Relaxed structures from a DFT study of a vacancy of O next to a vacancy of O in Si2N2O (Cmc21)

They can include metastable forms, forms that only their symmetry keeps from distorting, and reference structures, such as a clean host or a free molecule. Many lattices were held, and may come from another functional. Learned potentials proposed many of the starting structures, and made any amorphous part.

A supercell with the defect (64 N, 30 O and 64 Si atoms, charge -2), relaxed in r2SCAN:
158
Lattice="4.4423 8.2515 -9.7118 -4.4423 -8.2515 -9.7118 -13.327 -2.7505 0" pbc="T T T"
N -1.791 -0.748 -18.738
Si -12.162 -3.493 -17.054
Si -1.147 -0.657 -17.109
Si -10.576 -0.87 -17.024
Si -7.366 -0.84 -17.017
O -8.96 -1.135 -16.851
N -2.283 -2.022 -16.27
N -6.929 0.663 -16.251
N -11.46 -2.084 -16.209
N -6.445 -2.074 -16.245
N -1.91 0.676 -16.184
Si -10.507 -4.657 -14.63
Si -7.324 -4.67 -14.573
Si -5.99 -1.923 -14.592
Si -2.792 -1.903 -14.646
Si -10.458 0.808 -14.581
Si -7.296 0.819 -14.577
Si -11.775 -1.936 -14.55
Si -1.567 0.823 -14.538
O -8.91 -4.343 -14.416
O -4.402 -1.616 -14.434
O -8.877 1.125 -14.345
O -0.004 1.167 -14.216
N -10.818 -6.175 -13.819
N -11.388 -3.437 -13.788
N -6.398 -3.421 -13.816
N -2.477 -3.416 -13.826
N -10.822 -0.693 -13.814
N -6.905 -0.681 -13.813
N -1.939 -0.678 -13.778
N -6.38 2.062 -13.816
N -2.504 2.075 -13.793
Si -2.864 -3.567 -12.161
Si -7.257 -6.37 -12.1
Si -10.427 -6.333 -12.149
Si -11.74 -3.588 -12.125
Si -6.022 -3.578 -12.145
Si -10.455 -0.828 -12.145
Si -7.302 -0.825 -12.146
Si -1.562 -0.826 -12.122
Si -6.014 1.933 -12.134
Si -2.874 1.929 -12.126
Si -1.583 4.676 -12.133
Si 1.569 4.677 -12.145
O -8.859 -6.671 -11.885
O -4.442 -3.873 -11.919
O -8.877 -1.151 -11.909
O -4.444 1.583 -11.885
O -0.009 4.335 -11.906
O -13.315 -3.906 -11.849
N -15.303 -7.579 -11.396
N -11.398 -7.558 -11.393
N -10.792 -4.821 -11.382
N -6.922 -4.825 -11.383
N -11.374 -2.071 -11.378
N -6.388 -2.067 -11.385
N -2.491 -2.068 -11.377
N -10.832 0.678 -11.392
N -6.942 0.684 -11.39
N -1.936 0.693 -11.371
N -6.374 3.441 -11.396
N -2.527 3.447 -11.372
N 1.924 6.185 -11.409
Si -16.582 -10.189 -9.704
Si -14.994 -7.488 -9.709
Si -11.8 -7.446 -9.72
Si -10.421 -4.71 -9.708
Si -7.228 -4.746 -9.696
Si -11.741 -1.933 -9.706
Si -6.021 -1.924 -9.712
Si -2.871 -1.926 -9.71
Si -10.466 0.828 -9.716
Si -7.309 0.835 -9.714
Si -1.578 0.836 -9.699
Si -6.083 3.625 -9.699
Si -2.913 3.6 -9.697
Si -1.544 6.333 -9.711
Si 1.616 6.348 -9.715
Si -5.588 -7.46 -9.592
O -13.395 -7.231 -9.46
O -4.445 -1.593 -9.474
O -8.888 1.132 -9.476
O 0.026 6.666 -9.464
O -8.83 -4.505 -9.433
O 0.006 1.125 -9.445
O -4.486 3.941 -9.441
N -15.528 -8.948 -8.951
N -11.381 -8.944 -8.966
N -10.887 -6.197 -8.96
N -11.332 -3.442 -8.96
N -6.391 -3.425 -8.953
N -2.509 -3.429 -8.954
N -10.825 -0.688 -8.961
N -6.938 -0.678 -8.96
N -1.954 -0.678 -8.952
N -6.396 2.078 -8.97
N -2.522 2.077 -8.957
N -7.128 4.79 -9.004
N -1.932 4.817 -8.96
N 1.939 4.81 -8.977
N -6.689 -6.193 -8.93
Si -10.427 -6.357 -7.307
Si -7.218 -6.362 -7.299
Si -11.731 -3.59 -7.291
Si -6.026 -3.578 -7.279
Si -2.873 -3.582 -7.28
Si -10.458 -0.819 -7.285
Si -7.307 -0.816 -7.285
Si -1.575 -0.823 -7.281
Si -2.893 1.941 -7.279
Si -6.077 1.998 -7.28
Si -1.541 4.689 -7.284
Si 1.653 4.763 -7.28
O -8.835 -6.654 -7.152
O -13.317 -3.887 -7.062
O -4.449 -3.883 -7.029
O -8.881 -1.15 -7.049
O -4.48 1.703 -7.027
O 0.049 4.478 -7.027
N -6.557 3.471 -6.552
N -15.29 -7.583 -6.534
N -10.812 -4.843 -6.54
N -6.944 -4.819 -6.524
N -11.368 -2.078 -6.537
N -6.392 -2.064 -6.526
N -2.485 -2.074 -6.526
N -10.828 0.684 -6.536
N -6.935 0.687 -6.533
N -1.981 0.679 -6.53
N -2.442 3.429 -6.525
Si -10.46 -4.679 -4.862
Si -7.314 -4.68 -4.856
Si -11.757 -1.926 -4.863
Si -6.017 -1.924 -4.854
Si -10.456 0.827 -4.861
Si -7.303 0.835 -4.859
Si -1.591 0.833 -4.851
Si -2.859 -1.927 -4.85
O -0.008 1.151 -4.653
O -8.888 -4.351 -4.611
O -4.439 -1.616 -4.617
O -8.878 1.139 -4.609
N -11.392 -3.442 -4.122
N -6.399 -3.429 -4.095
N -2.491 -3.445 -4.108
N -10.834 -0.685 -4.108
N -6.935 -0.679 -4.099
N -1.949 -0.679 -4.101
N -2.508 2.077 -4.092
Si -11.764 -3.574 -2.434
Si -10.499 -0.858 -2.415
Si -7.329 -0.824 -2.428
Si -1.566 -0.808 -2.41
O -13.327 -3.979 -2.233
O -8.902 -1.15 -2.188
N -11.435 -2.077 -1.682
N -6.383 -2.06 -1.673
N -1.852 0.69 -1.649
